Computed properties of La4Y4SnGe3N2 (Amm2)

This crystal was built from La2Y2Sn2O (I4/mmm; itself a constructed crystal) by replacing 75% of the Sn by Ge in an ordered pattern, then replacing O by N.

The geometry is from r2SCAN (VASP, 520 eV cutoff) under symmetry constraints. Values from PBEsol (VASP) and the machine-learned potential MACE-MPA-0 follow a separate relaxation.

Computing times, on virtual CPUs of a shared AMD EPYC server
Method | k-points | One run
r2SCAN (VASP) | 5×5×5 | 5.1 min on 16 CPUs
PBEsol (VASP) | 5×5×5 | 3.8 min on 16 CPUs
MACE-MPA-0 | n/a | under 1 s on 1 CPU
One run is the wall time to compute the 14-atom cell from scratch, at fixed geometry with those k-points, plus any analysis of its bands, orbitals and charges, which differs between methods.

The density of states is a broadened average over interpolated bands, and can be 20% or more from the value at the Fermi level itself.

The crystal is orthorhombic (Amm2). Its primitive cell in POSCAR format:
La4Y4SnGe3N2
1.0
4.6762 4.6762 0
4.6764 -4.6764 0
-2.3381 -2.3381 -8.1644
N Y Ge Sn La
2 4 3 1 4
Direct
0.0034 0 0.0068
0.5009 0.5 0.0018
0.75 0.2475 0.0032
0.2532 0.7525 0.0032
0.75 0.7525 0.0032
0.2532 0.2475 0.0032
0.6313 0 0.2627
0.1299 0.5 0.2599
0.3698 0 0.7396
0.8648 0.5 0.7297
0.829 0 0.6581
0.3296 0.5 0.6592
0.6645 0.5 0.3289
0.1703 0 0.3406

Method | Formation energy (eV/atom) | Volume per atom (Å³) | Bulk modulus (GPa) | Density of states within 0.4 eV of E_F (states/eV per atom)
r2SCAN | −1.244 | 25.51 | n/a | 0.59
PBEsol | −1.121 | 24.65 | n/a | 0.62
MACE-MPA-0 | −1.074 | 25.71 | 63 | n/a

It has no band gap in r2SCAN, and the states at the Fermi level are mainly La d and Y d.

At 0 K, MACE-MPA-0 finds no imaginary vibration in a supercell of 56 atoms.